Relaxed point defects in Ga2S2Sb (P3)

Each is one defect in a periodic cell, named by the atoms that it adds and removes. Nearby atoms may have rearranged, and its site needn't be the most stable one. Unless it was free, the lattice is the bulk crystal's, which may come from another functional.

One Ga vacancy (Ga71S72Sb36, charge -1), loosely relaxed in r2SCAN+rVV10:
179
Lattice="10.7065 6.1814 0 0 12.3628 0 0 0 34.8512" pbc="T T T"
Ga 1.756 3.101 1.177
Ga 3.571 6.201 1.206
Ga 7.126 6.191 1.214
Ga 10.683 6.202 1.188
Ga 1.776 9.232 1.203
Ga 5.365 9.234 1.169
Ga 8.936 9.244 1.212
Ga 7.163 12.38 1.172
Ga 10.701 12.379 1.221
Ga 8.925 15.434 1.218
Ga 5.386 15.457 1.176
S 5.187 11.423 1.841
S 1.941 11.415 1.868
S 3.57 14.229 1.85
S 0.014 2.061 2.319
S 5.337 5.136 2.288
S 8.916 5.15 2.282
S 1.788 5.157 2.283
S 3.588 8.245 2.307
S 7.141 8.247 2.317
S 8.911 11.309 2.281
S 7.149 14.418 2.309
S 10.703 14.428 2.341
Sb 5.903 10.313 5.728
Sb 2.362 4.104 5.845
Sb 5.92 6.181 5.841
Sb 2.307 8.22 5.827
Sb 9.46 8.226 5.833
Sb 2.304 12.362 5.761
Sb 9.485 12.385 5.83
Sb 5.873 14.438 5.819
Sb 9.473 16.47 5.857
Sb 1.153 2.043 7.44
Sb 4.723 8.299 7.409
Sb 1.173 10.318 7.449
Sb 8.247 10.326 7.407
Sb 4.693 12.343 7.367
Sb 4.738 4.134 7.485
Sb 1.147 6.159 7.472
Sb 8.288 6.181 7.488
Sb 8.251 14.419 7.464
S 7.135 4.121 11.138
S 3.566 10.302 11.138
S 10.704 10.302 11.137
S 3.548 4.119 11.165
S 1.792 7.226 11.162
S 5.358 7.196 11.154
S 8.93 7.227 11.164
S 7.119 10.301 11.162
S 1.79 13.376 11.162
S 5.361 13.405 11.152
S 8.929 13.376 11.16
S 10.686 16.483 11.161
Ga 0.014 2.068 12.235
Ga 5.349 5.136 12.232
Ga 1.767 5.16 12.234
Ga 8.906 5.16 12.233
Ga 3.583 8.248 12.233
Ga 7.132 8.24 12.237
Ga 1.78 11.314 12.233
Ga 5.338 11.342 12.231
Ga 8.919 11.314 12.234
Ga 3.569 14.418 12.237
Ga 7.149 14.428 12.229
Ga 10.703 14.422 12.238
Ga 0.012 2.067 14.678
Ga 5.346 5.137 14.674
Ga 1.767 5.16 14.676
Ga 8.906 5.16 14.675
Ga 3.58 8.247 14.676
Ga 7.131 8.239 14.678
Ga 1.777 11.316 14.675
Ga 5.337 11.343 14.673
Ga 8.916 11.316 14.676
Ga 3.567 14.42 14.678
Ga 7.148 14.428 14.671
Ga 10.702 14.422 14.679
S 3.554 4.121 15.754
S 7.133 4.12 15.765
S 1.789 7.22 15.757
S 5.353 7.199 15.76
S 8.925 7.221 15.756
S 3.566 10.303 15.767
S 7.121 10.303 15.755
S 10.703 10.302 15.771
S 1.786 13.381 15.757
S 5.359 13.401 15.757
S 8.921 13.382 15.755
S 10.69 16.485 15.757
S 0.003 2.06 19.091
S 3.562 2.061 19.072
S 5.339 5.145 19.089
S 1.773 5.164 19.087
S 8.912 5.163 19.088
S 3.572 8.243 19.087
S 7.131 8.243 19.076
S 1.769 11.325 19.088
S 5.34 11.343 19.09
S 8.906 11.326 19.085
S 7.141 14.424 19.088
S 10.699 14.428 19.078
Ga 3.547 4.115 20.167
Ga 7.131 4.124 20.167
Ga 1.78 7.23 20.168
Ga 5.356 7.206 20.169
Ga 8.915 7.226 20.171
Ga 3.558 10.304 20.17
Ga 7.117 10.298 20.168
Ga 10.697 10.307 20.166
Ga 1.79 13.385 20.168
Ga 5.347 13.409 20.169
Ga 8.926 13.385 20.168
Ga 10.685 16.482 20.174
Ga 3.546 4.114 22.61
Ga 7.134 4.124 22.609
Ga 1.78 7.232 22.611
Ga 5.358 7.204 22.612
Ga 8.916 7.227 22.615
Ga 3.559 10.304 22.613
Ga 7.116 10.296 22.611
Ga 10.697 10.307 22.606
Ga 1.795 13.383 22.611
Ga 5.348 13.411 22.612
Ga 8.93 13.384 22.612
Ga 10.687 16.481 22.618
S 0.013 2.062 23.677
S 3.564 2.062 23.708
S 5.336 5.137 23.681
S 1.769 5.169 23.678
S 8.908 5.167 23.694
S 3.579 8.241 23.69
S 7.13 8.243 23.708
S 1.77 11.323 23.694
S 5.339 11.349 23.683
S 8.905 11.319 23.686
S 7.149 14.425 23.682
S 10.701 14.424 23.707
Sb 2.429 4.118 27.319
Sb 5.986 6.163 27.343
Sb 9.571 8.217 27.348
Sb 9.568 12.37 27.346
Sb 5.979 10.321 27.406
Sb 6.013 14.378 27.427
Sb 2.401 8.314 27.461
Sb 2.489 12.339 27.501
Sb 9.645 16.495 27.457
Sb 1.24 2.104 28.993
Sb 4.787 4.116 28.974
Sb 1.243 6.169 28.977
Sb 8.347 6.207 28.999
Sb 4.846 8.22 29.004
Sb 8.398 10.293 28.973
Sb 8.417 14.42 29.021
Sb 4.869 12.36 29.116
Sb 1.262 10.345 29.154
S 1.8 5.142 32.539
S 5.358 5.168 32.529
S 3.549 8.242 32.512
S 7.15 8.249 32.493
S 10.694 8.235 32.499
S 8.936 11.329 32.54
S 7.132 14.427 32.504
S 10.705 14.427 32.499
S 8.933 17.49 32.544
S 3.572 14.233 32.947
S 1.958 11.423 32.979
S 5.196 11.418 32.951
Ga 1.754 3.091 33.626
Ga 5.38 3.108 33.625
Ga 0.011 6.194 33.619
Ga 3.574 6.199 33.617
Ga 7.146 6.198 33.613
Ga 10.686 6.199 33.636
Ga 1.77 9.234 33.644
Ga 5.359 9.234 33.613
Ga 8.933 9.253 33.613
Ga 7.163 12.381 33.622
Ga 8.917 15.427 33.618
Ga 3.573 12.354 34.837

One Sb vacancy (Ga72S72Sb35, charge +1), loosely relaxed in r2SCAN+rVV10:
179
Lattice="10.7065 6.1814 0 0 12.3628 0 0 0 34.8512" pbc="T T T"
Ga 8.928 9.29 1.249
Ga 0.012 0.035 1.263
Ga 1.805 3.113 1.275
Ga 5.354 3.119 1.287
Ga 0.005 6.217 1.268
Ga 3.586 6.209 1.284
Ga 7.133 6.215 1.257
Ga 1.778 9.292 1.277
Ga 5.367 9.305 1.252
Ga 3.578 12.396 1.269
Ga 7.144 12.392 1.256
Ga 8.947 15.475 1.267
S 0.01 2.092 2.349
S 1.786 5.182 2.346
S 8.925 5.189 2.329
S 3.587 8.282 2.348
S 7.142 8.273 2.345
S 8.922 11.347 2.331
S 5.359 11.365 2.345
S 7.159 14.449 2.344
S 3.577 2.079 2.383
S 5.366 5.176 2.374
S 0.008 8.265 2.385
S 1.792 11.357 2.357
Sb 8.946 8.005 5.798
Sb 2.307 12.384 5.806
Sb 9.516 16.339 5.821
Sb 2.515 7.699 5.937
Sb 5.897 14.488 5.904
Sb 2.607 4.411 5.986
Sb 6.37 6.399 6.045
Sb 5.867 10.255 5.959
Sb 9.568 12.176 5.961
Sb 1.336 10.184 7.218
Sb 4.61 12.408 7.435
Sb 8.324 14.299 7.489
Sb 4.874 4.196 7.619
Sb 8.254 10.146 7.577
Sb 4.774 8.198 7.658
Sb 8.692 5.94 7.756
Sb 1.084 6.027 7.803
S 1.779 1.033 11.132
S 7.132 4.127 11.141
S 3.568 10.31 11.135
S 10.699 10.312 11.141
S 5.358 13.414 11.149
S 10.683 16.491 11.134
S 3.548 4.133 11.159
S 1.797 7.24 11.183
S 5.359 7.2 11.177
S 8.913 7.247 11.188
S 7.112 10.307 11.17
S 8.928 13.378 11.166
Ga 0.016 2.079 12.242
Ga 3.557 2.061 12.23
Ga 1.765 5.166 12.247
Ga 8.908 5.166 12.236
Ga 1.769 11.334 12.215
Ga 8.914 11.318 12.249
Ga 5.334 11.354 12.241
Ga 7.148 14.433 12.237
Ga 10.698 14.442 12.244
Ga 5.348 5.136 12.251
Ga 3.586 8.263 12.255
Ga 7.119 8.257 12.274
Ga 0.013 2.073 14.688
Ga 3.559 2.059 14.677
Ga 5.347 5.144 14.693
Ga 1.769 5.163 14.69
Ga 8.913 5.168 14.682
Ga 3.578 8.258 14.694
Ga 7.125 8.255 14.705
Ga 1.769 11.336 14.663
Ga 8.916 11.326 14.694
Ga 5.337 11.352 14.687
Ga 7.145 14.434 14.684
Ga 10.698 14.443 14.688
S 3.555 4.119 15.755
S 7.14 4.128 15.767
S 1.782 7.228 15.755
S 5.347 7.206 15.773
S 8.925 7.227 15.755
S 3.554 10.321 15.759
S 7.12 10.319 15.77
S 10.703 10.306 15.776
S 1.785 13.387 15.758
S 5.351 13.412 15.756
S 8.922 13.395 15.759
S 10.698 16.5 15.759
S 0 2.049 19.036
S 3.557 2.053 19.024
S 5.335 5.135 19.03
S 1.768 5.154 19.038
S 8.905 5.153 19.038
S 3.568 8.231 19.035
S 7.126 8.235 19.023
S 1.767 11.316 19.032
S 5.336 11.336 19.039
S 8.904 11.317 19.032
S 7.138 14.412 19.036
S 10.695 14.417 19.022
Ga 3.545 4.108 20.112
Ga 7.122 4.111 20.109
Ga 1.774 7.221 20.112
Ga 5.354 7.192 20.111
Ga 8.911 7.22 20.113
Ga 3.554 10.293 20.11
Ga 7.113 10.29 20.112
Ga 10.692 10.293 20.109
Ga 1.786 13.373 20.113
Ga 5.342 13.402 20.114
Ga 8.925 13.374 20.112
Ga 10.683 16.471 20.112
Ga 3.559 10.294 22.55
Ga 10.696 10.295 22.549
Ga 7.127 16.475 22.549
Ga 3.547 4.107 22.554
Ga 1.777 7.223 22.554
Ga 5.359 7.193 22.553
Ga 8.915 7.222 22.554
Ga 7.115 10.289 22.554
Ga 1.79 13.375 22.555
Ga 5.346 13.404 22.555
Ga 8.929 13.375 22.555
Ga 10.684 16.47 22.554
S 0.01 2.053 23.63
S 5.336 5.129 23.631
S 1.768 5.16 23.627
S 8.905 5.159 23.628
S 3.578 8.233 23.629
S 1.768 11.31 23.632
S 5.337 11.341 23.628
S 8.905 11.311 23.632
S 7.148 14.415 23.63
S 7.129 8.235 23.653
S 3.56 14.416 23.654
S 10.698 14.417 23.654
Sb 2.38 4.111 27.303
Sb 5.953 6.178 27.307
Sb 2.38 8.234 27.312
Sb 9.515 8.235 27.308
Sb 5.956 10.293 27.32
Sb 2.38 12.359 27.306
Sb 9.516 12.358 27.323
Sb 5.95 14.41 27.316
Sb 9.514 16.474 27.306
Sb 1.194 2.056 28.922
Sb 4.756 4.114 28.92
Sb 1.195 6.176 28.929
Sb 8.33 6.178 28.925
Sb 4.765 8.233 28.93
Sb 1.186 10.297 28.922
Sb 8.333 10.289 28.937
Sb 4.754 12.359 28.932
Sb 8.331 14.422 28.935
S 0.01 2.087 32.596
S 3.584 2.085 32.587
S 1.804 5.167 32.621
S 5.361 5.179 32.599
S 8.938 5.167 32.612
S 0.013 8.265 32.572
S 3.563 8.266 32.612
S 7.147 8.264 32.575
S 1.801 11.361 32.606
S 5.365 11.353 32.595
S 8.939 11.369 32.603
S 7.135 14.457 32.612
Ga 0.014 0.03 33.676
Ga 1.803 3.103 33.682
Ga 5.352 3.123 33.69
Ga 0.017 6.218 33.678
Ga 3.587 6.207 33.693
Ga 7.143 6.21 33.67
Ga 1.778 9.296 33.681
Ga 5.366 9.296 33.665
Ga 8.927 9.297 33.663
Ga 3.585 12.394 33.676
Ga 7.144 12.392 33.672
Ga 8.945 15.465 33.676

One Sb vacancy (Ga72S72Sb35, charge -1), loosely relaxed in r2SCAN+rVV10:
179
Lattice="10.7065 6.1814 0 0 12.3628 0 0 0 34.8512" pbc="T T T"
Ga 1.8 3.268 1.335
Ga 5.375 3.251 1.336
Ga 0.038 6.366 1.34
Ga 8.938 9.431 1.344
Ga 7.141 12.538 1.341
Ga 0.029 0.171 1.368
Ga 3.586 6.354 1.355
Ga 7.167 6.366 1.351
Ga 1.806 9.449 1.376
Ga 5.383 9.435 1.353
Ga 3.59 12.53 1.37
Ga 8.94 15.61 1.362
S 0.025 2.241 2.425
S 3.58 2.245 2.415
S 1.805 5.32 2.43
S 5.382 5.312 2.397
S 8.942 5.316 2.424
S 0.02 8.409 2.447
S 3.602 8.413 2.433
S 5.38 11.492 2.437
S 8.946 11.509 2.371
S 7.148 14.587 2.439
S 7.161 8.415 2.45
S 1.808 11.507 2.465
Sb 4.948 13.653 5.744
Sb 9.17 7.317 5.794
Sb 8.8 15.722 5.784
Sb 2.004 7.743 5.879
Sb 9.035 11.605 6.02
Sb 1.681 3.687 6.077
Sb 5.382 5.805 6.109
Sb 0.64 9.856 7.214
Sb 5.333 10.083 7.172
Sb 3.128 11.922 7.339
Sb 4.237 3.502 7.425
Sb 7.412 13.624 7.353
Sb 7.887 5.433 7.502
Sb 0.661 5.879 7.597
Sb 8.338 9.327 7.651
Sb 0.427 1.726 7.758
Sb 4.033 7.645 7.9
S 0.14 4.149 11.111
S 3.699 4.173 11.126
S 1.915 7.247 11.114
S 5.513 7.248 11.129
S 9.058 7.244 11.103
S 0.133 10.345 11.107
S 3.699 10.325 11.088
S 7.274 10.343 11.105
S 1.932 13.427 11.119
S 5.481 13.425 11.085
S 9.065 13.426 11.091
S 7.27 16.509 11.115
Ga 0.136 2.089 12.182
Ga 1.911 5.19 12.197
Ga 5.496 5.186 12.196
Ga 0.132 8.28 12.181
Ga 3.704 8.277 12.179
Ga 7.29 8.287 12.196
Ga 1.926 11.358 12.183
Ga 5.478 11.365 12.165
Ga 9.061 11.37 12.179
Ga 7.271 14.441 12.169
Ga 3.713 14.463 12.183
Ga 9.057 17.55 12.186
Ga 0.13 2.09 14.62
Ga 1.916 5.182 14.63
Ga 5.488 5.183 14.63
Ga 0.129 8.281 14.621
Ga 3.706 8.274 14.618
Ga 7.28 8.284 14.629
Ga 1.917 11.364 14.62
Ga 5.481 11.367 14.609
Ga 9.058 11.372 14.619
Ga 7.272 14.445 14.613
Ga 3.708 14.461 14.622
Ga 9.053 17.546 14.623
S 0.128 4.151 15.711
S 3.703 4.154 15.718
S 1.916 7.248 15.705
S 5.492 7.247 15.709
S 9.057 7.241 15.717
S 0.133 10.338 15.714
S 3.703 10.334 15.707
S 7.269 10.348 15.707
S 1.922 13.427 15.703
S 5.487 13.423 15.707
S 9.056 13.429 15.713
S 7.272 16.504 15.706
S 0.043 2.066 18.973
S 1.825 5.162 18.974
S 5.392 5.156 18.973
S 0.039 8.249 18.966
S 3.611 8.248 18.973
S 7.176 8.249 18.967
S 1.823 11.337 18.973
S 5.394 11.343 18.975
S 8.961 11.337 18.974
S 3.608 14.43 18.967
S 7.18 14.429 18.973
S 8.963 17.525 18.974
Ga 0.042 4.127 20.046
Ga 3.608 4.124 20.049
Ga 1.822 7.224 20.049
Ga 5.396 7.216 20.049
Ga 8.96 7.224 20.049
Ga 0.039 10.306 20.049
Ga 3.61 10.309 20.047
Ga 7.176 10.306 20.05
Ga 1.827 13.397 20.049
Ga 5.392 13.405 20.05
Ga 8.965 13.398 20.049
Ga 7.179 16.49 20.047
Ga 0.04 4.128 22.484
Ga 3.603 4.122 22.489
Ga 1.821 7.227 22.488
Ga 5.397 7.214 22.488
Ga 8.958 7.228 22.489
Ga 0.035 10.303 22.489
Ga 3.609 10.31 22.485
Ga 7.172 10.303 22.489
Ga 1.828 13.396 22.489
Ga 5.39 13.409 22.489
Ga 8.965 13.396 22.488
Ga 7.178 16.49 22.485
S 0.047 2.068 23.569
S 5.387 5.149 23.568
S 1.819 5.167 23.567
S 0.036 8.248 23.586
S 3.616 8.249 23.568
S 7.174 8.248 23.586
S 1.818 11.33 23.568
S 5.389 11.348 23.568
S 8.956 11.33 23.568
S 3.605 14.429 23.586
S 7.185 14.43 23.57
S 8.957 17.53 23.567
Sb 2.387 4.113 27.322
Sb 5.949 6.182 27.316
Sb 2.38 8.245 27.314
Sb 9.519 8.241 27.327
Sb 5.954 10.296 27.327
Sb 2.378 12.36 27.313
Sb 9.513 12.363 27.308
Sb 5.949 14.425 27.324
Sb 9.524 16.484 27.333
Sb 1.202 2.059 28.949
Sb 4.765 4.13 28.949
Sb 1.187 6.191 28.93
Sb 8.324 6.193 28.949
Sb 4.763 8.24 28.945
Sb 4.756 12.371 28.944
Sb 8.338 14.423 28.949
Sb 1.201 10.307 28.95
Sb 8.336 10.31 28.951
S 7.159 8.409 32.643
S 0.011 2.221 32.676
S 3.589 2.219 32.668
S 1.816 5.313 32.667
S 5.382 5.328 32.681
S 8.955 5.309 32.703
S 0.03 8.418 32.666
S 3.579 8.415 32.693
S 1.813 11.507 32.681
S 5.374 11.488 32.682
S 8.952 11.507 32.686
S 7.156 14.592 32.668
Ga 0.031 0.168 33.779
Ga 1.802 3.256 33.752
Ga 5.373 3.255 33.753
Ga 3.589 6.348 33.768
Ga 0.037 6.36 33.755
Ga 7.165 6.364 33.762
Ga 5.385 9.427 33.764
Ga 8.935 9.433 33.757
Ga 1.801 9.45 33.78
Ga 3.593 12.528 33.775
Ga 7.153 12.532 33.759
Ga 8.946 15.605 33.772

One S vacancy (Ga72S71Sb36, charge -2), loosely relaxed in r2SCAN+rVV10:
179
Lattice="10.7065 6.1814 0 0 12.3628 0 0 0 34.8512" pbc="T T T"
Ga 5.204 3.007 1.12
Ga 1.743 3.1 1.238
Ga 3.541 6.178 1.179
Ga 7.095 6.154 1.159
Ga 10.69 6.171 1.219
Ga 8.916 9.238 1.206
Ga 1.754 9.285 1.197
Ga 5.357 9.286 1.198
Ga 3.53 12.354 1.231
Ga 7.113 12.35 1.161
Ga 10.692 12.367 1.206
Ga 8.878 15.447 1.156
S 5.314 5.102 2.227
S 7.089 14.42 2.214
S 8.877 5.14 2.259
S 1.76 5.202 2.329
S 7.117 8.209 2.281
S 10.664 8.216 2.339
S 3.562 8.252 2.259
S 1.729 11.294 2.34
S 5.359 11.328 2.306
S 8.902 11.312 2.264
S 10.664 14.432 2.277
S 3.491 2.031 2.414
Sb 2.366 4.098 5.884
Sb 5.946 6.174 5.876
Sb 2.362 8.227 5.872
Sb 9.487 8.231 5.914
Sb 5.962 10.265 5.877
Sb 2.369 12.358 5.891
Sb 9.505 12.377 5.895
Sb 5.931 14.395 5.854
Sb 9.521 16.468 5.888
Sb 1.177 2.052 7.519
Sb 4.764 4.098 7.483
Sb 1.184 6.166 7.502
Sb 8.309 6.152 7.518
Sb 4.739 8.228 7.497
Sb 1.197 10.285 7.509
Sb 8.325 10.314 7.524
Sb 4.763 12.328 7.489
Sb 8.291 14.436 7.505
S 0.008 4.119 11.184
S 3.558 4.122 11.207
S 1.801 7.227 11.206
S 5.371 7.196 11.211
S 8.939 7.227 11.209
S 3.577 10.301 11.184
S 7.125 10.302 11.215
S 1.804 13.377 11.215
S 5.371 13.406 11.203
S 8.942 13.376 11.209
S 7.146 16.482 11.186
S 10.695 16.484 11.212
Ga 0.022 2.067 12.28
Ga 5.358 5.132 12.278
Ga 1.776 5.163 12.278
Ga 8.912 5.164 12.281
Ga 0.009 8.242 12.286
Ga 3.59 8.249 12.278
Ga 7.146 8.241 12.289
Ga 1.79 11.314 12.281
Ga 5.342 11.346 12.281
Ga 8.928 11.314 12.28
Ga 3.582 14.426 12.285
Ga 7.16 14.428 12.277
Ga 0.024 2.067 14.712
Ga 5.359 5.135 14.71
Ga 1.781 5.163 14.709
Ga 8.919 5.164 14.712
Ga 0.011 8.243 14.715
Ga 3.592 8.248 14.711
Ga 7.149 8.242 14.717
Ga 1.791 11.316 14.712
Ga 5.348 11.345 14.712
Ga 8.929 11.317 14.711
Ga 3.582 14.426 14.714
Ga 7.161 14.429 14.71
S 0.011 4.121 15.804
S 3.566 4.124 15.793
S 1.802 7.22 15.793
S 5.368 7.2 15.792
S 8.941 7.22 15.796
S 3.579 10.301 15.805
S 7.136 10.305 15.792
S 1.802 13.382 15.79
S 5.372 13.402 15.795
S 8.938 13.382 15.791
S 7.148 16.483 15.803
S 10.704 16.486 15.794
S 0.005 8.244 19.045
S 7.145 8.244 19.048
S 3.576 14.424 19.045
S 0.019 2.062 19.058
S 5.353 5.144 19.061
S 1.789 5.165 19.059
S 8.926 5.166 19.058
S 3.589 8.244 19.057
S 1.785 11.324 19.063
S 5.358 11.347 19.058
S 8.921 11.325 19.06
S 7.156 14.425 19.06
Ga 0.011 4.124 20.135
Ga 3.564 4.114 20.14
Ga 1.797 7.231 20.137
Ga 5.375 7.204 20.14
Ga 8.935 7.229 20.141
Ga 3.583 10.304 20.137
Ga 7.132 10.297 20.142
Ga 1.806 13.386 20.139
Ga 5.366 13.411 20.141
Ga 8.943 13.384 20.14
Ga 7.15 16.487 20.137
Ga 10.699 16.478 20.14
Ga 0.005 4.124 22.565
Ga 3.558 4.113 22.572
Ga 7.145 4.125 22.567
Ga 1.791 7.231 22.569
Ga 5.371 7.203 22.572
Ga 8.929 7.23 22.574
Ga 3.579 10.304 22.567
Ga 7.125 10.295 22.574
Ga 1.803 13.385 22.571
Ga 5.361 13.411 22.573
Ga 8.941 13.384 22.573
Ga 10.694 16.476 22.573
S 0.021 2.064 23.643
S 5.347 5.138 23.643
S 1.779 5.17 23.638
S 8.918 5.169 23.647
S 3.588 8.244 23.644
S 1.779 11.319 23.638
S 8.916 11.319 23.643
S 5.35 11.35 23.648
S 7.159 14.427 23.643
S 3.572 2.062 23.667
S 0.004 8.243 23.667
S 7.14 8.243 23.668
Sb 2.359 4.129 27.315
Sb 9.493 8.255 27.349
Sb 5.923 6.204 27.375
Sb 2.383 8.268 27.373
Sb 5.928 10.336 27.396
Sb 2.378 12.366 27.36
Sb 9.492 12.398 27.366
Sb 5.954 14.437 27.369
Sb 9.521 16.494 27.374
Sb 1.187 2.08 28.955
Sb 4.718 4.127 28.972
Sb 1.186 6.192 28.961
Sb 8.31 6.201 28.982
Sb 4.76 8.264 29.013
Sb 1.189 10.317 29.003
Sb 8.326 10.315 28.985
Sb 4.734 12.414 29.008
Sb 8.327 14.455 29.02
S 7.186 8.194 32.535
S 5.432 11.25 32.52
S 10.7 14.486 32.533
S 0.145 2.108 32.612
S 5.295 5.039 32.579
S 1.771 5.221 32.557
S 3.576 8.269 32.569
S 8.973 11.338 32.561
S 1.921 11.469 32.595
S 7.01 14.433 32.571
S 8.962 17.526 32.553
Ga 2.092 3.161 33.641
Ga 7.094 6.108 33.578
Ga 0.023 6.232 33.629
Ga 3.592 6.176 33.602
Ga 5.402 9.255 33.622
Ga 9 9.253 33.622
Ga 1.811 9.367 33.613
Ga 0.072 12.399 33.632
Ga 7.15 12.378 33.575
Ga 3.822 12.578 33.634
Ga 4.682 15.021 33.586
Ga 8.839 15.445 33.572

One S vacancy (Ga72S71Sb36, charge -1, atomic moments summing to 0.6 μB), relaxed in r2SCAN+rVV10:
179
Lattice="10.7065 6.1814 0 0 12.3628 0 0 0 34.8512" pbc="T T T"
Ga 3.543 6.18 1.183
Ga 7.097 6.156 1.168
Ga 10.685 6.17 1.21
Ga 8.918 9.244 1.189
Ga 1.76 9.281 1.181
Ga 5.352 9.278 1.186
Ga 7.121 12.349 1.17
Ga 3.545 12.393 1.234
Ga 10.694 12.366 1.19
Ga 5.227 15.378 1.166
Ga 8.883 15.444 1.161
Ga 1.789 3.08 1.251
S 5.316 5.109 2.237
S 7.102 14.415 2.231
S 8.881 5.139 2.259
S 1.761 5.185 2.301
S 7.121 8.217 2.268
S 10.682 8.224 2.305
S 3.561 8.252 2.253
S 1.75 11.309 2.299
S 5.351 11.329 2.286
S 8.909 11.311 2.257
S 10.674 14.432 2.265
S 3.519 2.036 2.445
Sb 2.366 4.101 5.869
Sb 5.952 6.181 5.861
Sb 2.356 8.232 5.868
Sb 9.49 8.24 5.903
Sb 5.966 10.276 5.868
Sb 2.367 12.361 5.878
Sb 9.509 12.382 5.899
Sb 5.942 14.403 5.852
Sb 9.521 16.475 5.897
Sb 1.179 2.053 7.497
Sb 4.76 4.107 7.464
Sb 1.193 6.159 7.497
Sb 8.306 6.169 7.51
Sb 4.742 8.231 7.48
Sb 1.202 10.292 7.508
Sb 8.33 10.307 7.516
Sb 4.754 12.336 7.472
Sb 8.292 14.438 7.509
S 0.011 4.121 11.157
S 3.561 4.122 11.18
S 1.804 7.228 11.181
S 5.373 7.196 11.183
S 8.942 7.228 11.182
S 3.579 10.303 11.158
S 7.128 10.303 11.186
S 1.804 13.377 11.185
S 5.373 13.408 11.177
S 8.943 13.376 11.183
S 7.149 16.484 11.157
S 10.697 16.484 11.184
Ga 0.026 2.069 12.253
Ga 5.363 5.133 12.252
Ga 1.781 5.162 12.251
Ga 8.917 5.163 12.254
Ga 0.012 8.241 12.261
Ga 3.595 8.25 12.253
Ga 7.149 8.241 12.261
Ga 1.794 11.314 12.254
Ga 5.347 11.345 12.254
Ga 8.932 11.314 12.254
Ga 3.583 14.424 12.258
Ga 7.163 14.43 12.25
Ga 0.021 2.066 14.694
Ga 5.362 5.139 14.692
Ga 1.784 5.159 14.691
Ga 8.922 5.159 14.693
Ga 0.01 8.241 14.697
Ga 3.59 8.247 14.693
Ga 7.148 8.241 14.697
Ga 1.793 11.32 14.693
Ga 5.352 11.341 14.693
Ga 8.931 11.32 14.693
Ga 3.58 14.424 14.694
Ga 7.158 14.428 14.691
S 0.01 4.121 15.785
S 3.569 4.123 15.773
S 1.8 7.218 15.775
S 5.366 7.202 15.775
S 8.938 7.219 15.776
S 0 10.304 15.774
S 3.578 10.302 15.786
S 7.138 10.304 15.774
S 1.798 13.384 15.774
S 5.369 13.401 15.774
S 8.934 13.384 15.774
S 7.147 16.484 15.784
S 0.013 2.064 19.08
S 3.573 2.065 19.067
S 5.351 5.149 19.08
S 1.785 5.165 19.08
S 8.922 5.166 19.079
S 0.003 8.247 19.066
S 3.583 8.245 19.078
S 7.142 8.247 19.069
S 1.782 11.33 19.081
S 5.355 11.347 19.079
S 8.918 11.33 19.079
S 7.151 14.427 19.081
Ga 0.003 4.127 20.157
Ga 3.562 4.12 20.161
Ga 7.142 4.127 20.159
Ga 1.789 7.23 20.159
Ga 5.367 7.21 20.161
Ga 8.927 7.229 20.163
Ga 3.574 10.307 20.158
Ga 7.13 10.302 20.163
Ga 1.799 13.391 20.16
Ga 5.358 13.41 20.161
Ga 8.937 13.391 20.161
Ga 10.698 16.483 20.161
Ga 0.003 4.128 22.594
Ga 3.556 4.118 22.601
Ga 7.143 4.129 22.596
Ga 1.79 7.236 22.598
Ga 5.371 7.206 22.602
Ga 8.928 7.234 22.604
Ga 3.576 10.308 22.595
Ga 7.124 10.3 22.604
Ga 1.803 13.388 22.601
Ga 5.359 13.415 22.603
Ga 8.941 13.387 22.602
Ga 10.692 16.481 22.602
S 0.023 2.067 23.672
S 3.572 2.065 23.698
S 5.347 5.14 23.673
S 1.778 5.174 23.668
S 8.917 5.173 23.677
S 0.004 8.246 23.697
S 3.59 8.247 23.673
S 7.14 8.246 23.698
S 1.779 11.321 23.669
S 8.917 11.322 23.674
S 5.348 11.354 23.676
S 7.16 14.429 23.671
Sb 2.363 4.118 27.318
Sb 5.93 6.194 27.378
Sb 2.375 8.251 27.384
Sb 9.49 8.251 27.354
Sb 5.934 10.325 27.405
Sb 2.383 12.35 27.363
Sb 9.495 12.394 27.394
Sb 5.959 14.431 27.38
Sb 9.517 16.484 27.394
Sb 1.19 2.065 28.952
Sb 4.716 4.116 28.972
Sb 1.187 6.169 28.973
Sb 8.307 6.198 28.992
Sb 4.761 8.251 29.014
Sb 1.19 10.307 29.019
Sb 8.326 10.3 29.002
Sb 4.732 12.406 29.015
Sb 8.323 14.442 29.036
S 7.17 8.195 32.526
S 3.568 8.253 32.547
S 5.381 11.296 32.54
S 8.955 11.341 32.541
S 10.7 14.477 32.526
S 8.948 17.514 32.543
S 0.139 2.095 32.607
S 5.285 5.005 32.602
S 1.788 5.157 32.554
S 1.91 11.479 32.595
S 6.984 14.428 32.584
Ga 2.078 3.092 33.646
Ga 7.094 6.107 33.585
Ga 0.025 6.21 33.609
Ga 3.573 6.173 33.604
Ga 5.385 9.257 33.606
Ga 8.988 9.26 33.604
Ga 1.809 9.357 33.596
Ga 0.042 12.385 33.627
Ga 7.143 12.362 33.589
Ga 3.756 12.631 33.629
Ga 4.816 15.106 33.599
Ga 8.84 15.438 33.577
